Relaxed point defects in HfSi5N8 (Cmc21)

Each is one defect in a periodic cell, named by the atoms that it adds and removes. Nearby atoms may have rearranged, and its site needn't be the most stable one. Unless it was free, the lattice is the bulk crystal's, which may come from another functional.

Si in place of one N atom (Hf8N63Si41, charge +4, atomic moments summing to 0.6 μB), loosely relaxed in r2SCAN:
112
Lattice="5.922 0 7.7571 5.922 0 -7.7571 1.4805 13.5851 0" pbc="T T T"
Hf 5.846 0.314 -5.972
N 5.953 12.17 -5.81
N 7.423 7.814 -5.704
N 8.804 12.321 -5.736
Si 7.43 6.075 -5.57
N 5.95 5.602 -4.751
Si 8.885 11.243 -4.356
N 4.435 10.293 -4.308
N 7.418 10.291 -4.297
Si 5.954 11.156 -4.349
N 5.93 1.457 -4.191
Si 4.437 8.566 -4.129
Si 7.406 8.568 -4.124
Si 7.415 2.053 -3.467
Si 4.492 2.134 -3.443
N 7.414 3.759 -3.252
N 5.92 8.173 -3.281
N 8.889 8.18 -3.289
N 5.789 12.534 -3.291
N 4.476 3.814 -3.243
Si 8.856 4.744 -3.23
Si 5.947 4.753 -3.243
N 8.882 12.337 -3.067
Hf 7.389 13.247 -2.162
Hf 10.366 13.184 -2.038
N 4.416 1.317 -1.92
N 7.406 1.259 -1.864
N 10.403 1.269 -1.938
Hf 4.454 13.319 -1.874
N 2.975 5.745 -1.818
N 5.949 5.732 -1.814
N 8.897 5.744 -1.823
Si 2.962 7.488 -1.698
Si 5.92 7.478 -1.695
Si 8.884 7.502 -1.706
Si 10.419 2.83 -1.283
N 7.4 7.949 -0.879
N 4.44 7.969 -0.879
N 10.359 7.963 -0.883
Si 1.482 2.335 -0.522
Si 4.456 2.335 -0.499
Si 7.447 2.306 -0.488
N 2.972 3.247 -0.467
N 5.963 3.222 -0.453
N 8.934 3.285 -0.522
N 10.356 12.002 -0.36
Si 2.989 4.963 -0.251
N 7.398 12.154 -0.322
Si 5.945 4.949 -0.247
Si 8.894 5.033 -0.231
Si 11.89 5.028 -0.235
N 4.426 12.104 -0.224
Si 11.827 11.452 0.346
Si 2.922 11.506 0.448
Si 8.882 11.457 0.353
Si 5.938 11.509 0.45
N 7.42 5.343 0.623
N 1.516 5.369 0.613
N 4.469 5.353 0.602
N 10.389 5.38 0.605
Si 1.483 8.818 0.625
Si 4.441 8.849 0.617
Si 7.397 8.817 0.621
Si 10.36 8.821 0.618
N 2.948 9.804 0.618
N 5.932 9.803 0.608
N 8.872 9.763 0.599
N 11.848 9.761 0.602
N 1.382 1.178 0.721
N 4.47 1.157 0.72
N 7.741 1.38 0.99
Si 9.275 2.055 1.59
Hf 2.945 0.299 1.746
Hf 6.01 0.325 1.678
N 4.441 7.826 2.035
N 7.389 7.812 2.05
N 10.368 7.823 2.046
N 8.82 12.158 1.962
N 5.949 12.316 2.012
Si 4.457 6.088 2.167
Si 7.413 6.075 2.191
Si 10.388 6.088 2.186
Hf 10.349 13.278 2.703
N 3.001 5.56 3.013
N 5.912 5.573 3.012
N 8.903 5.597 3
N 8.913 1.724 3.448
N 4.435 10.321 3.371
Si 8.833 11.156 3.417
Si 5.907 11.252 3.394
N 2.948 1.468 3.515
N 5.963 1.485 3.468
N 7.37 10.291 3.464
Si 4.436 8.603 3.609
Si 7.388 8.572 3.63
Si 4.455 1.941 4.157
Si 7.391 2.144 4.259
N 7.412 3.823 4.498
Si 5.969 4.785 4.539
Si 8.911 4.763 4.516
N 5.905 8.187 4.466
N 8.874 8.177 4.472
N 9.015 12.522 4.495
N 4.458 3.678 4.745
N 5.94 12.353 4.68
Hf 7.421 13.232 5.62
N 7.437 1.325 5.799
N 5.926 5.774 5.94
Si 5.918 7.519 6.052
N 7.404 7.965 6.875
N 5.954 3.318 7.192
N 7.388 12.132 7.431

Si in place of one N atom (Hf8N63Si41, charge -2, atomic moments summing to 0.7 μB), loosely relaxed in r2SCAN:
112
Lattice="5.922 0 7.7571 5.922 0 -7.7571 1.4805 13.5851 0" pbc="T T T"
Hf 5.93 0.351 -5.877
N 7.388 7.838 -5.767
N 5.922 12.274 -5.788
Si 7.381 6.106 -5.635
N 5.913 5.583 -4.807
N 7.408 10.316 -4.423
Si 5.921 11.255 -4.414
Si 8.901 11.264 -4.401
Si 4.44 8.619 -4.223
Si 7.406 8.629 -4.206
N 8.775 1.248 -4.048
N 5.889 1.387 -4.028
Si 7.386 1.983 -3.374
N 5.92 8.205 -3.363
N 8.885 8.193 -3.357
Si 4.441 1.976 -3.26
N 4.441 3.741 -3.26
N 7.4 3.737 -3.318
Si 5.922 4.69 -3.302
Si 8.889 4.685 -3.324
N 8.947 12.244 -3.052
N 5.921 12.31 -3.105
Hf 4.398 13.11 -2.087
Hf 7.444 13.112 -2.088
Hf 10.385 13.319 -2.124
N 10.364 1.304 -1.924
N 8.888 5.735 -1.915
N 2.946 5.765 -1.912
N 5.934 5.768 -1.909
N 1.551 1.302 -1.783
N 7.331 1.303 -1.782
Si 2.955 7.51 -1.793
Si 5.923 7.514 -1.787
Si 8.885 7.477 -1.784
N 4.435 7.981 -0.959
N 7.406 7.986 -0.964
N 10.367 7.953 -0.956
Si 4.44 0.871 -0.578
Si 10.364 2.288 -0.526
N 8.878 3.278 -0.515
Si 1.51 2.353 -0.418
Si 7.373 2.354 -0.417
N 2.927 3.4 -0.291
N 5.955 3.401 -0.291
Si 8.896 4.967 -0.327
Si 11.832 4.966 -0.327
Si 2.92 5.076 -0.306
Si 5.962 5.077 -0.305
N 4.405 11.928 -0.331
N 7.438 11.929 -0.331
N 10.363 12.126 -0.311
Si 4.441 2.759 0.402
Si 2.93 11.506 0.411
Si 5.921 11.497 0.399
Si 8.913 11.504 0.41
Si 11.842 11.558 0.384
N 10.364 5.397 0.526
N 1.43 5.499 0.518
N 4.441 5.459 0.531
N 7.452 5.498 0.516
N 11.839 9.803 0.533
Si 10.376 8.841 0.551
Si 1.464 8.85 0.555
Si 4.431 8.856 0.562
Si 7.412 8.853 0.558
N 2.934 9.771 0.57
N 5.922 9.762 0.562
N 8.91 9.768 0.566
N 10.363 1.267 0.848
N 1.415 1.351 0.919
N 7.466 1.351 0.92
Hf 2.995 0.391 1.692
Hf 5.887 0.389 1.69
Hf 8.874 0.35 1.88
N 4.442 2.13 1.995
N 4.435 7.831 1.988
N 7.409 7.835 1.988
N 10.375 7.812 1.974
N 2.964 12.294 1.977
N 5.92 12.28 1.956
N 8.879 12.292 1.976
Si 4.44 6.104 2.134
Si 7.422 6.105 2.121
Si 10.365 6.074 2.111
N 2.945 5.597 2.93
N 5.935 5.596 2.928
N 8.893 5.585 2.948
N 4.45 10.306 3.317
N 7.389 10.308 3.316
N 10.359 10.308 3.322
Si 5.92 11.28 3.359
Si 8.865 11.259 3.353
Si 7.395 8.628 3.546
Si 4.443 8.625 3.551
N 6.029 1.245 3.708
N 8.916 1.387 3.728
Si 4.441 2.052 3.858
Si 7.418 1.982 4.382
N 7.404 3.736 4.434
N 4.44 3.756 4.392
Si 5.914 4.683 4.431
N 5.92 8.188 4.399
N 8.881 8.201 4.389
Si 8.882 4.689 4.452
N 8.821 12.239 4.704
N 5.921 12.304 4.687
Hf 7.381 13.316 5.63
N 5.917 5.731 5.84
Si 5.921 7.472 5.97
N 7.397 7.98 6.792
N 5.927 3.277 7.242
N 7.401 12.123 7.446
